Relaxed point defects in ZnLi4Ge2Te3S4 (Cc)

Each is one defect in a periodic cell, named by the atoms that it adds and removes. Nearby atoms may have rearranged, and its site needn't be the most stable one. Unless it was free, the lattice is the bulk crystal's, which may come from another functional.

One interstitial Te atom (Ge8Li16S16Te13Zn4, charge -2), loosely relaxed in r2SCAN+rVV10:
57
Lattice="-8.9045 3.538 -0.0103 0.4029 0 -10.4773 -8.9045 -10.6139 -0.0103" pbc="T T T"
Zn -8.456 -9.567 -10.309
Zn -8.481 -2.498 -10.247
S -5.354 1.341 -10.163
Li -13.626 -4.676 -9.711
Li -4.934 -0.908 -9.566
S -10.377 -8.481 -9.464
S -10.426 -1.376 -9.488
Te -6.655 -6.239 -9.274
Ge -5.094 -4.114 -9.088
S -15.528 -6.09 -8.854
S -6.659 -2.385 -8.871
Li -10.365 -6.034 -8.76
Li -10.302 0.962 -8.796
Ge -6.084 2.409 -8.373
S -11.98 -4.43 -7.974
S -3.063 -1.012 -8
Ge -2.219 0.993 -7.668
Ge -11.203 -2.4 -7.627
Te -7.932 0.98 -7.286
Te -8.44 -6.03 -6.943
Li -7.152 -8.378 -6.781
Li -6.905 -1.573 -6.738
Te -12.995 -8.081 -6.64
Te -4.209 -4.542 -6.525
Te -9.434 -9.465 -5.76
Li -12.334 -5.373 -5.826
Te -9.365 -2.071 -5.844
Li -3.456 -1.985 -5.825
Zn -8.683 2.296 -5.121
Zn -8.778 -4.446 -5.008
S -14.539 -4.932 -4.935
S -5.535 -1.24 -4.851
Li -5.156 -6.17 -4.282
Li -4.994 1.017 -4.325
S -10.625 -5.638 -4.187
S -10.598 1.297 -4.223
Li -10.574 -8.038 -3.709
S -6.842 -4.449 -3.72
S -6.848 2.436 -3.658
Li -10.36 -1.014 -3.617
Ge -15.233 -6.043 -3.167
Ge -6.263 -2.387 -3.116
S -12.033 -2.503 -3.021
S -3.197 0.981 -2.728
Ge -11.412 -4.516 -2.417
Ge -2.412 -1.057 -2.446
Te -8.352 -8.354 -2.124
Te -8.19 -1.1 -1.983
Li -7.353 -5.811 -1.834
Te -13.234 -6.233 -1.504
Li -7.231 1.403 -1.54
Te -4.299 -2.496 -1.363
S -5.425 -6.492 -0.793
Li -12.455 -1.648 -0.799
Li -12.516 -8.794 -0.573
Te -9.632 -4.898 -0.574
Te -9.615 2.149 -0.52

One interstitial Te atom (Ge8Li16S16Te13Zn4, charge -1, atomic moments summing to 0.6 μB), relaxed in r2SCAN+rVV10:
57
Lattice="-8.9045 3.538 -0.0103 0.4029 0 -10.4773 -8.9045 -10.6139 -0.0103" pbc="T T T"
Zn -8.461 -9.597 -10.332
Zn -8.48 -2.465 -10.255
S -5.36 1.314 -10.182
Li -13.599 -4.738 -9.753
Li -4.918 -0.924 -9.571
S -10.383 -8.496 -9.503
S -10.432 -1.368 -9.473
Te -6.597 -6.29 -9.213
Ge -5.082 -4.1 -9.01
S -15.514 -6.122 -8.905
S -6.658 -2.397 -8.86
Li -10.526 -6.103 -8.806
Li -10.316 0.974 -8.786
Ge -6.072 2.386 -8.398
S -12.028 -4.422 -7.963
S -3.057 -0.993 -7.978
Ge -11.129 -9.595 -7.699
Ge -11.202 -2.407 -7.623
Te -7.951 1.03 -7.28
Te -8.535 -6.036 -6.999
Li -7.014 -8.393 -6.86
Li -6.909 -1.484 -6.761
Te -12.999 -8.067 -6.653
Te -4.172 -4.541 -6.457
Te -9.334 -2.143 -5.864
Te -9.389 -9.342 -5.809
Li -12.343 -5.354 -5.802
Li -3.447 -1.958 -5.809
Zn -8.639 2.395 -5.123
Zn -8.773 -4.497 -4.97
S -14.536 -4.872 -4.917
S -5.547 -1.26 -4.863
Li -5.001 0.999 -4.343
S -10.556 1.36 -4.254
Li -5.108 -6.149 -4.219
S -10.622 -5.674 -4.164
Li -10.588 -8.075 -3.688
S -6.842 -4.479 -3.708
Li -10.365 -0.996 -3.68
S -6.819 2.471 -3.664
Ge -15.227 -6.011 -3.164
Ge -6.278 -2.394 -3.125
S -11.996 -2.52 -2.942
S -3.208 0.953 -2.744
Ge -11.381 -4.544 -2.396
Ge -2.407 -1.072 -2.449
Te -8.361 -8.357 -2.123
Te -8.207 -1.107 -1.999
Li -7.421 -5.804 -1.83
Li -7.237 1.4 -1.562
Te -13.218 -6.229 -1.505
Te -4.307 -2.523 -1.388
S -5.489 -6.461 -0.754
Li -12.474 -1.637 -0.753
Li -12.526 -8.83 -0.593
Te -9.652 -4.894 -0.501
Te -9.625 2.127 -0.524

One interstitial Zn atom (Ge8Li16S16Te12Zn5, charge +2), loosely relaxed in r2SCAN+rVV10:
57
Lattice="-8.9045 3.538 -0.0103 0.4029 0 -10.4773 -8.9045 -10.6139 -0.0103" pbc="T T T"
Zn -8.411 -9.529 -10.376
Zn -8.419 -2.683 -10.443
S -5.246 -5.787 -10.183
S -5.455 1.055 -10.098
Li -7.716 -0.049 -9.814
Li -13.637 -4.547 -9.629
Zn -4.707 -1.125 -9.584
S -10.373 -8.497 -9.545
S -10.198 -1.42 -9.509
S -15.421 -6.18 -9.005
S -6.515 -2.527 -8.925
Li -10.219 -6.131 -8.806
Li -10.307 0.934 -8.769
Ge -5.918 -4.717 -8.4
Ge -6.041 2.368 -8.308
S -11.819 -4.527 -8.035
S -3.026 -1.028 -7.983
Ge -11.082 -9.574 -7.736
Ge -10.985 -2.534 -7.703
Te -7.864 -5.979 -7.309
Te -7.933 1.015 -7.199
Li -6.93 -8.558 -6.902
Te -3.977 -4.564 -6.652
Li -6.887 -1.515 -6.748
Te -12.95 -8.115 -6.64
Te -9.339 -9.343 -5.893
Li -12.268 -5.39 -5.857
Te -9.287 -2.247 -5.809
Li -3.402 -1.931 -5.771
Zn -8.565 -4.669 -5.099
S -14.44 -4.895 -4.986
Zn -8.685 2.443 -5.015
S -5.499 -1.33 -4.846
Li -13.867 -2.636 -4.373
S -10.486 -5.764 -4.3
Li -4.96 0.951 -4.326
S -10.551 1.285 -4.188
S -6.757 2.503 -3.715
Li -10.401 -8.134 -3.638
S -6.717 -4.575 -3.642
Li -10.458 -1.116 -3.628
Ge -15.117 -5.987 -3.209
Ge -6.225 -2.469 -3.123
S -12.058 -2.649 -2.768
S -3.133 0.937 -2.742
Ge -11.255 -4.677 -2.496
Ge -2.366 -1.079 -2.412
Te -8.127 -8.214 -2.067
Te -8.175 -1.157 -2.04
Li -7.193 1.434 -1.668
Li -7.105 -5.729 -1.582
Te -13.183 -6.123 -1.446
Te -4.261 -2.56 -1.318
Li -12.598 -8.788 -0.628
Te -9.531 -5.059 -0.578
Li -12.4 -1.756 -0.59
Te -9.559 2.17 -0.489

One interstitial Zn atom (Ge8Li16S16Te12Zn5, charge +1, atomic moments summing to 0.6 μB), loosely relaxed in r2SCAN+rVV10:
57
Lattice="-8.9045 3.538 -0.0103 0.4029 0 -10.4773 -8.9045 -10.6139 -0.0103" pbc="T T T"
Zn -8.402 -9.476 -10.353
Zn -8.418 -2.688 -10.416
S -5.254 -5.75 -10.184
S -5.425 0.95 -10.236
Li -7.668 -0.068 -9.784
Li -13.667 -4.507 -9.623
Zn -4.667 -1.149 -9.65
S -10.399 -8.492 -9.543
S -10.198 -1.417 -9.5
S -15.443 -6.026 -9.009
S -6.515 -2.514 -8.915
Li -10.254 -6.15 -8.786
Li -10.302 0.961 -8.771
Ge -5.936 -4.701 -8.39
Ge -6.005 2.415 -8.378
S -11.835 -4.514 -8.035
S -3.036 -1.013 -7.987
Ge -11.114 -9.541 -7.709
Ge -10.981 -2.531 -7.689
Te -7.869 -5.98 -7.302
Te -8.005 1.032 -7.213
Li -6.911 -8.548 -6.879
Li -6.92 -1.444 -6.748
Te -3.988 -4.569 -6.647
Te -12.886 -8.077 -6.53
Te -9.303 -9.364 -5.897
Li -12.249 -5.411 -5.861
Te -9.293 -2.272 -5.792
Li -3.403 -1.922 -5.773
Zn -8.578 -4.678 -5.088
Zn -8.653 2.412 -5.051
S -14.412 -4.903 -4.966
S -5.514 -1.336 -4.841
Li -13.868 -2.639 -4.361
S -10.49 -5.776 -4.277
Li -4.938 0.951 -4.331
S -10.537 1.298 -4.191
Li -10.416 -8.166 -3.698
S -6.751 2.492 -3.708
S -6.723 -4.591 -3.642
Li -10.478 -1.103 -3.643
Ge -15.12 -5.999 -3.201
Ge -6.232 -2.478 -3.115
S -12.055 -2.66 -2.753
S -3.114 0.927 -2.747
Ge -11.264 -4.696 -2.475
Ge -2.336 -1.08 -2.402
Te -8.146 -8.212 -2.109
Te -8.209 -1.193 -2.045
Li -7.195 1.369 -1.691
Li -7.125 -5.737 -1.58
Te -13.197 -6.128 -1.416
Te -4.234 -2.612 -1.35
Li -12.61 -8.828 -0.637
Te -9.543 -5.066 -0.552
Li -12.391 -1.763 -0.579
Te -9.53 2.195 -0.486

One interstitial Ge atom (Ge9Li16S16Te12Zn4, charge +4), loosely relaxed in r2SCAN+rVV10:
57
Lattice="-8.9045 3.538 -0.0103 0.4029 0 -10.4773 -8.9045 -10.6139 -0.0103" pbc="T T T"
Zn -8.6 -9.542 -10.429
S -5.255 -5.502 -10.127
S -5.502 1.141 -10.001
Li -4.754 -1.138 -9.885
Li -13.795 -4.352 -9.771
S -10.517 -8.462 -9.551
S -10.128 -1.406 -9.169
S -15.507 -6.038 -9.126
Li -10.614 1.03 -8.957
Li -10.479 -6.077 -8.868
S -6.705 -2.438 -8.885
Ge -14.938 -8.048 -8.456
Ge -6.086 -4.685 -8.28
S -12.124 -4.522 -7.999
S -3.209 -0.982 -7.982
Ge -11.207 -9.578 -7.772
Ge -8.246 -1.172 -7.689
Ge -11.34 -2.567 -7.535
Te -8.059 -6.021 -7.393
Li -5.4 -0.194 -7.381
Te -8.259 1.523 -7.245
Li -15.677 -4.883 -7.009
Te -13.107 -8.168 -6.557
Te -4.189 -4.483 -6.496
Te -9.186 -9.513 -6.143
Li -12.435 -5.472 -5.8
Li -3.531 -1.81 -5.752
Te -9.446 -2.354 -5.703
S -5.855 -1.381 -5.152
Zn -8.563 -4.907 -5.091
S -14.545 -4.847 -4.936
Zn -8.732 2.484 -4.664
S -10.562 -5.809 -4.36
Li -5.046 -6.17 -4.244
S -1.743 -2.168 -4.245
Li -5.209 0.805 -4.227
Li -10.384 -8.228 -3.746
S -6.849 -4.618 -3.608
Li -10.439 -0.89 -3.465
S -6.796 2.538 -3.535
Ge -6.353 -2.469 -3.29
Ge -15.196 -5.912 -3.137
S -11.955 -2.641 -2.895
S -3.241 0.977 -2.869
Ge -11.277 -4.705 -2.537
Ge -2.505 -1.036 -2.455
Te -8.119 -1.017 -2.072
Te -8.234 -8.157 -2.047
Te -4.348 -2.635 -1.572
Li -7.207 -5.682 -1.475
Te -13.231 -6.026 -1.413
Li -7.25 1.529 -1.438
Li -12.708 -8.743 -0.7
Li -12.381 -1.721 -0.725
Te -9.647 -4.977 -0.545
Te -9.719 2.152 -0.55
Zn -8.808 -2.607 -0.178

One interstitial Ge atom (Ge9Li16S16Te12Zn4, charge +2), loosely relaxed in r2SCAN+rVV10:
57
Lattice="-8.9045 3.538 -0.0103 0.4029 0 -10.4773 -8.9045 -10.6139 -0.0103" pbc="T T T"
Zn -8.522 -9.788 -10.408
Zn -8.426 -2.353 -10.342
S -5.332 1.338 -10.215
S -5.513 -5.849 -10.118
Ge -7.694 -7.069 -9.874
Li -13.607 -4.62 -9.589
Li -4.796 -0.942 -9.638
S -10.317 -8.477 -9.521
S -10.405 -1.38 -9.528
S -15.539 -6.044 -8.979
S -6.579 -2.51 -8.928
Li -10.317 0.986 -8.791
Li -10.403 -6.103 -8.709
Ge -6.019 2.42 -8.444
Ge -6.046 -4.573 -8.295
S -3.012 -0.94 -8.019
S -11.93 -4.478 -7.929
Ge -11.097 -9.561 -7.692
Ge -11.097 -2.465 -7.704
Te -7.936 1.144 -7.335
Te -7.946 -5.953 -7.171
Li -6.951 -1.361 -6.854
Li -6.956 -8.581 -6.795
Te -12.972 -8.012 -6.697
Te -4.05 -4.485 -6.625
Te -9.362 -2.124 -5.868
Te -9.369 -9.261 -5.819
Li -12.3 -5.389 -5.781
Li -3.418 -1.796 -5.842
Zn -8.648 2.458 -5.14
Zn -8.725 -4.464 -5.003
S -5.562 -1.271 -4.951
S -14.443 -4.84 -4.919
Li -4.985 -6.096 -4.374
Li -5.004 0.992 -4.38
S -10.545 1.337 -4.312
S -10.515 -5.735 -4.221
S -6.771 -4.504 -3.764
S -6.802 2.526 -3.684
Li -10.535 -8.124 -3.641
Li -10.474 -1.021 -3.608
Ge -15.104 -6.008 -3.193
Ge -6.238 -2.391 -3.198
S -12.083 -2.615 -2.761
S -3.189 0.92 -2.775
Ge -11.344 -4.649 -2.461
Ge -2.408 -1.111 -2.505
Te -8.19 -8.242 -2.082
Te -8.175 -1.105 -2.072
Li -7.246 -5.509 -1.721
Li -7.184 1.397 -1.61
Te -13.193 -6.139 -1.399
Te -4.322 -2.565 -1.424
Li -12.574 -1.682 -0.651
Li -12.487 -8.823 -0.628
Te -9.619 2.01 -0.588
Te -9.635 -4.835 -0.453

One interstitial Ge atom (Ge9Li16S16Te12Zn4, charge +3, atomic moments summing to 0.7 μB), relaxed in r2SCAN+rVV10:
57
Lattice="-8.9045 3.538 -0.0103 0.4029 0 -10.4773 -8.9045 -10.6139 -0.0103" pbc="T T T"
Zn -8.592 -9.555 -10.454
Zn -8.526 -2.523 -10.419
S -5.331 -5.696 -10.198
S -5.491 1.179 -9.997
Li -4.779 -1.207 -9.945
Li -13.78 -4.463 -9.661
S -10.475 -8.454 -9.554
S -10.346 -1.378 -9.457
S -15.608 -6.008 -9.023
Li -10.372 -6.075 -8.897
S -6.648 -2.552 -8.874
Li -10.483 0.973 -8.949
Ge -15.033 -8.037 -8.426
Ge -6.059 -4.739 -8.377
S -11.986 -4.528 -8.014
S -3.112 -0.961 -8.042
Ge -11.225 -2.509 -7.759
Ge -11.151 -9.537 -7.746
Li -5.167 0.1 -7.701
Te -8.03 -6.016 -7.377
Te -8.231 1.415 -7.286
Li -7.033 -8.506 -6.864
Ge -7.376 -1.278 -6.864
Te -13.11 -8.096 -6.61
Te -4.14 -4.573 -6.591
Li -3.484 -1.924 -5.889
Te -9.455 -9.216 -5.849
Li -12.423 -5.385 -5.819
Te -9.501 -2.336 -5.732
Zn -8.662 -4.857 -5.121
S -5.787 -1.399 -5.073
S -14.564 -4.853 -4.959
Zn -8.755 2.598 -4.913
Li -5.042 -6.171 -4.312
S -10.624 -5.784 -4.305
S -1.733 -2.135 -4.297
Li -5.199 0.937 -4.323
S -6.869 -4.646 -3.679
Li -10.613 -8.139 -3.581
S -6.87 2.543 -3.619
Li -10.476 -0.877 -3.462
Ge -15.222 -5.937 -3.172
Ge -6.391 -2.545 -3.17
S -12.031 -2.605 -2.866
S -3.378 0.927 -2.771
Ge -11.315 -4.645 -2.5
Ge -2.5 -1.054 -2.486
Te -8.274 -8.184 -2.09
Te -8.148 -1.069 -2.007
Li -7.241 -5.726 -1.555
Te -4.304 -2.716 -1.584
Li -7.211 1.482 -1.511
Te -13.27 -6.033 -1.421
Li -12.706 -8.726 -0.618
Te -9.614 -4.933 -0.578
Li -12.45 -1.821 -0.649
Te -9.692 2.139 -0.6

One interstitial Ge atom (Ge9Li16S16Te12Zn4, charge +1, atomic moments summing to 0.6 μB), relaxed in r2SCAN+rVV10:
57
Lattice="-8.9045 3.538 -0.0103 0.4029 0 -10.4773 -8.9045 -10.6139 -0.0103" pbc="T T T"
Zn -8.536 -9.734 -10.407
Zn -8.454 -2.472 -10.358
S -5.318 1.279 -10.208
S -5.441 -5.818 -10.095
Ge -7.568 -7.117 -9.804
Li -13.598 -4.617 -9.618
Li -4.785 -0.951 -9.59
S -10.324 -8.453 -9.489
S -10.398 -1.411 -9.539
S -15.544 -5.976 -9.017
S -6.6 -2.506 -8.922
Li -10.307 -6.066 -8.753
Li -10.295 0.961 -8.804
Ge -6.023 2.414 -8.448
Ge -6.047 -4.562 -8.29
S -11.915 -4.509 -7.956
S -2.969 -0.962 -8.005
Ge -11.08 -9.567 -7.67
Ge -11.104 -2.49 -7.715
Te -7.969 1.095 -7.323
Te -7.922 -5.943 -7.138
Li -6.948 -8.593 -6.819
Li -6.97 -1.375 -6.832
Te -12.971 -8.099 -6.643
Te -4.05 -4.493 -6.634
Te -9.376 -2.147 -5.854
Te -9.333 -9.273 -5.802
Li -12.337 -5.463 -5.826
Li -3.417 -1.804 -5.836
Zn -8.634 2.428 -5.146
Zn -8.741 -4.482 -4.971
S -14.461 -4.866 -4.934
S -5.563 -1.277 -4.931
Li -5.053 -6.102 -4.436
Li -4.993 0.991 -4.355
S -10.57 -5.686 -4.25
S -10.558 1.353 -4.29
Li -10.539 -8.067 -3.657
S -6.779 -4.503 -3.737
S -6.804 2.51 -3.667
Li -10.493 -1.005 -3.619
Ge -15.133 -6.007 -3.188
Ge -6.255 -2.39 -3.174
S -12.191 -2.505 -2.841
S -3.17 0.949 -2.756
Ge -11.37 -4.519 -2.492
Ge -2.405 -1.087 -2.481
Te -8.196 -8.206 -2.091
Te -8.204 -1.126 -2.058
Li -7.209 -5.544 -1.689
Li -7.168 1.372 -1.589
Te -13.2 -6.09 -1.433
Te -4.331 -2.524 -1.41
Li -12.56 -1.652 -0.679
Li -12.507 -8.767 -0.608
Te -9.625 -4.905 -0.565
Te -9.602 2.045 -0.584

S in place of one Li atom (Ge8Li15S17Te12Zn4, charge +1), loosely relaxed in r2SCAN+rVV10:
56
Lattice="-8.9045 3.538 -0.0103 0.4029 0 -10.4773 -8.9045 -10.6139 -0.0103" pbc="T T T"
Zn -8.461 -9.419 -10.407
Zn -8.474 -2.57 -10.365
S -5.337 -5.804 -10.217
S -5.357 1.256 -10.064
Li -4.883 -1.078 -9.667
Li -13.725 -4.534 -9.631
S -10.396 -8.42 -9.49
S -10.29 -1.403 -9.548
S -15.557 -6.057 -8.935
Li -10.254 -6.03 -8.883
S -6.602 -2.587 -8.943
S -1.137 -1.541 -8.675
Ge -6.032 -4.7 -8.452
Ge -6.075 2.476 -8.384
S -11.899 -4.529 -8.061
S -3.042 -0.808 -7.907
Ge -11.072 -2.504 -7.804
Ge -11.127 -9.336 -7.605
Te -7.965 -5.979 -7.336
Te -7.952 1.047 -7.234
Li -7.023 -8.478 -6.832
Li -7.029 -1.633 -6.826
Te -4.086 -4.602 -6.697
Te -13.084 -7.996 -6.58
Li -12.326 -5.313 -5.868
Te -9.386 -9.242 -5.758
Te -9.423 -2.215 -5.842
Li -3.501 -2.035 -5.811
Zn -8.67 -4.629 -5.164
Zn -8.728 2.475 -5.055
S -14.496 -4.883 -4.965
S -5.588 -1.263 -4.964
Li -5.025 -6.141 -4.392
S -10.571 -5.744 -4.311
Li -5.045 0.992 -4.342
S -1.705 -2.202 -4.242
S -6.785 -4.535 -3.753
S -6.864 2.512 -3.652
Li -10.484 -1.06 -3.604
Li -10.518 -8.077 -3.537
Ge -15.182 -5.971 -3.186
Ge -6.28 -2.426 -3.219
S -12.122 -2.609 -2.795
S -3.266 0.959 -2.713
Ge -11.312 -4.627 -2.511
Ge -2.509 -1.082 -2.473
Te -8.15 -8.096 -2.084
Te -8.186 -1.15 -2.045
Li -7.129 -5.594 -1.641
Li -6.992 1.249 -1.611
Te -13.226 -6.098 -1.441
Te -4.318 -2.611 -1.405
Te -9.446 2.277 -0.761
Li -12.587 -8.711 -0.569
Te -9.562 -4.981 -0.633
Li -12.467 -1.773 -0.593

S in place of one Li atom (Ge8Li15S17Te12Zn4, charge +3), relaxed in r2SCAN+rVV10:
56
Lattice="-8.9045 3.538 -0.0103 0.4029 0 -10.4773 -8.9045 -10.6139 -0.0103" pbc="T T T"
Zn -8.449 -2.418 -10.451
Zn -8.347 -9.345 -10.37
S -5.419 -5.707 -10.282
S -5.451 1.317 -10.24
Li -4.857 -0.98 -9.847
S -10.247 -8.171 -9.674
Li -13.812 -4.435 -9.669
S -10.353 -1.314 -9.48
S -6.596 -2.439 -8.978
S -15.5 -6.034 -8.902
Li -10.382 -5.877 -8.852
S -2.468 -0.826 -8.829
Ge -6.231 -4.595 -8.588
Ge -6.057 2.449 -8.469
Li -10.22 0.685 -8.209
S -12.049 -4.373 -7.985
Ge -10.903 -9.35 -7.935
Ge -10.988 -2.493 -7.713
Te -8.044 -5.927 -7.353
Te -7.83 1.122 -7.126
Li -7.116 -1.48 -6.914
Li -6.982 -8.444 -6.818
Te -12.934 -8.18 -6.797
Te -4.359 -4.872 -6.617
Te -9.397 -9.201 -5.862
Li -12.317 -5.451 -5.854
Te -9.435 -2.138 -5.711
S -3.774 -2.698 -5.578
Zn -8.72 -4.631 -5.136
S -5.493 -1.705 -5.052
Zn -8.536 2.634 -5.063
S -14.426 -4.84 -4.983
Li -4.986 0.868 -4.636
S -10.577 -5.731 -4.266
Li -13.992 -2.719 -4.104
S -6.593 2.544 -3.789
Li -10.669 -8.11 -3.652
S -6.886 -4.708 -3.67
Li -10.704 -0.791 -3.617
S -10.03 1.558 -3.612
Ge -15.061 -5.972 -3.224
Ge -6.293 -2.672 -3.072
S -12.074 -2.533 -2.767
S -3.462 0.999 -2.773
Ge -11.298 -4.565 -2.495
Ge -2.592 -0.933 -2.349
Te -8.26 -8.368 -2.226
Te -8.15 -1.134 -2.226
Li -7.039 1.353 -1.796
Li -7.378 -5.846 -1.601
Te -13.21 -5.955 -1.385
Te -4.272 -2.712 -1.44
Li -12.615 -8.582 -0.617
Te -9.614 -4.824 -0.571
Li -12.485 -1.853 -0.55
Te -1.17 -1.139 -0.097

S in place of one Li atom (Ge8Li15S17Te12Zn4, charge -1), loosely relaxed in r2SCAN+rVV10:
56
Lattice="-8.9045 3.538 -0.0103 0.4029 0 -10.4773 -8.9045 -10.6139 -0.0103" pbc="T T T"
Zn -8.446 -9.567 -10.417
S -5.336 1.27 -10.252
Zn -8.569 -2.623 -10.194
S -5.324 -5.83 -10.133
S -10.314 -8.45 -9.556
Li -13.693 -4.562 -9.6
S -10.429 -1.472 -9.461
Li -4.793 -0.974 -9.546
S -15.494 -6.09 -8.988
S -6.586 -2.602 -9.003
Li -10.216 0.92 -8.909
Li -10.291 -6.126 -8.743
Ge -6.017 2.405 -8.488
Ge -5.975 -4.663 -8.37
S -2.875 -1.017 -8.118
S -11.948 -4.576 -7.953
Ge -11.048 -9.629 -7.789
Ge -11.21 -2.527 -7.632
Te -7.931 1.11 -7.369
Te -7.894 -5.989 -7.262
Li -6.882 -1.389 -6.97
Li -6.944 -8.533 -6.864
Te -12.922 -8.039 -6.794
Te -4.016 -4.363 -6.644
Te -9.339 -9.301 -5.887
Te -9.324 -2.22 -5.904
S -4.818 -1.143 -5.883
Li -12.324 -5.454 -5.809
Zn -8.63 -4.599 -5.115
Zn -8.625 2.424 -5.142
S -14.441 -4.814 -4.957
Li -4.78 0.944 -4.588
S -6.358 -0.928 -4.499
Li -4.97 -6.037 -4.41
S -10.513 1.309 -4.358
S -10.528 -5.725 -4.265
S -6.71 2.52 -3.761
Li -10.415 -8.122 -3.674
Li -10.398 -1.041 -3.665
S -6.802 -4.559 -3.628
Ge -15.145 -5.98 -3.228
Ge -6.432 -2.477 -2.896
S -12.067 -2.585 -2.792
S -3.142 0.944 -2.839
Ge -2.338 -1.092 -2.598
Ge -11.3 -4.619 -2.468
Te -8.145 -8.186 -2.089
Te -8.36 -1.193 -1.795
Li -7.179 1.32 -1.702
Li -7.179 -5.688 -1.53
Te -13.207 -6.107 -1.438
Te -4.271 -2.505 -1.42
Li -12.487 -8.807 -0.666
Li -12.547 -1.662 -0.634
Te -9.552 2.165 -0.649
Te -9.62 -5.012 -0.527

S in place of one Li atom (Ge8Li15S17Te12Zn4, charge -3), loosely relaxed in r2SCAN+rVV10:
56
Lattice="-8.9045 3.538 -0.0103 0.4029 0 -10.4773 -8.9045 -10.6139 -0.0103" pbc="T T T"
Zn -8.385 -9.572 -10.358
Zn -8.621 -2.536 -10.371
S -5.253 1.483 -10.277
S -5.346 -5.847 -10.183
Li -5.18 -0.922 -9.884
S -10.148 -8.295 -9.769
Li -13.663 -4.559 -9.584
S -10.38 -1.338 -9.516
S -6.749 -2.661 -9.005
S -15.452 -6.035 -8.933
Li -10.268 -6.166 -8.82
Ge -14.782 -8.126 -8.388
Ge -6.081 -4.715 -8.429
S -11.823 -4.504 -8.016
Ge -2.199 0.765 -7.965
S -2.219 -1.801 -7.869
S -4.16 -1 -7.773
Ge -11.071 -2.454 -7.743
Te -7.839 1.084 -7.449
Te -7.952 -6.075 -7.277
Li -6.702 -1.409 -6.916
Li -15.862 -5.07 -6.784
Te -12.898 -7.889 -6.672
Te -4.152 -4.669 -6.606
Te -9.354 -9.268 -5.863
Li -12.383 -5.357 -5.882
Te -9.252 -2.186 -5.905
Li -3.397 -2.032 -5.796
Zn -8.615 2.492 -5.277
Zn -8.626 -4.626 -5.159
S -14.433 -4.684 -4.929
S -5.546 -1.373 -4.813
Li -4.931 1.004 -4.542
Li -5.004 -6.028 -4.257
S -10.556 -5.706 -4.319
S -10.484 1.343 -4.248
Li -10.386 -8.147 -3.671
Li -10.304 -1.015 -3.651
S -6.758 2.523 -3.742
S -6.833 -4.55 -3.606
Ge -15.151 -5.956 -3.281
Ge -6.252 -2.436 -3.045
S -12.002 -2.516 -2.788
S -3.162 0.936 -2.835
Ge -11.305 -4.597 -2.518
Ge -2.287 -1.05 -2.447
Te -8.136 -8.252 -2.078
Te -8.14 -1.063 -1.93
Li -7.227 -5.738 -1.566
Li -7.231 1.574 -1.581
Te -13.194 -6.067 -1.48
Te -4.246 -2.517 -1.348
Li -12.367 -8.719 -0.678
Te -9.613 -4.933 -0.621
Li -12.534 -1.642 -0.606
Te -9.621 2.141 -0.456

S in place of one Li atom (Ge8Li15S17Te12Zn4, charge +2, atomic moments summing to 0.6 μB), loosely relaxed in r2SCAN+rVV10:
56
Lattice="-8.9045 3.538 -0.0103 0.4029 0 -10.4773 -8.9045 -10.6139 -0.0103" pbc="T T T"
Zn -8.386 -2.635 -10.412
Zn -8.395 -9.302 -10.269
S -5.321 -5.781 -10.24
S -5.339 1.345 -10.109
Li -5.007 -1.004 -9.814
Li -13.686 -4.496 -9.63
S -10.227 -1.487 -9.614
S -10.343 -8.276 -9.478
S -1.652 -2.049 -8.993
S -15.492 -6.017 -8.866
S -6.577 -2.572 -8.943
Li -10.197 -5.903 -8.837
Ge -5.98 -4.679 -8.462
Ge -6.032 2.494 -8.381
S -3.025 -0.721 -8.176
S -11.891 -4.481 -8.034
Ge -11.031 -2.473 -7.791
Ge -11.006 -9.298 -7.638
Te -7.907 -5.954 -7.329
Te -7.897 1.069 -7.19
Li -6.981 -8.435 -6.791
Li -6.992 -1.637 -6.822
Te -4.027 -4.52 -6.718
Te -13.049 -8.091 -6.554
Li -12.294 -5.343 -5.861
Li -3.414 -1.924 -5.89
Te -9.334 -9.252 -5.751
Te -9.392 -2.182 -5.834
Zn -8.648 -4.606 -5.17
S -5.538 -1.269 -4.973
Zn -8.708 2.465 -5.014
S -14.477 -4.994 -4.931
Li -5.024 -6.186 -4.462
S -10.533 -5.739 -4.32
S -1.701 -2.185 -4.184
Li -5.154 0.981 -4.243
S -6.765 -4.553 -3.773
Li -10.528 -8.069 -3.559
Li -10.53 -1.07 -3.617
S -6.958 2.476 -3.482
Ge -6.275 -2.447 -3.256
Ge -15.165 -6.017 -3.117
S -12.145 -2.631 -2.833
S -3.285 0.987 -2.707
Ge -11.3 -4.628 -2.527
Ge -2.624 -1.075 -2.476
Te -8.178 -8.17 -2.05
Te -8.204 -1.181 -2.091
Li -7.13 -5.639 -1.666
Li -7.181 1.223 -1.457
Te -13.193 -6.088 -1.413
Te -4.363 -2.646 -1.416
Te -9.554 -5.004 -0.658
Li -12.538 -8.668 -0.561
Li -12.449 -1.823 -0.625
Te -9.682 2.329 -0.472
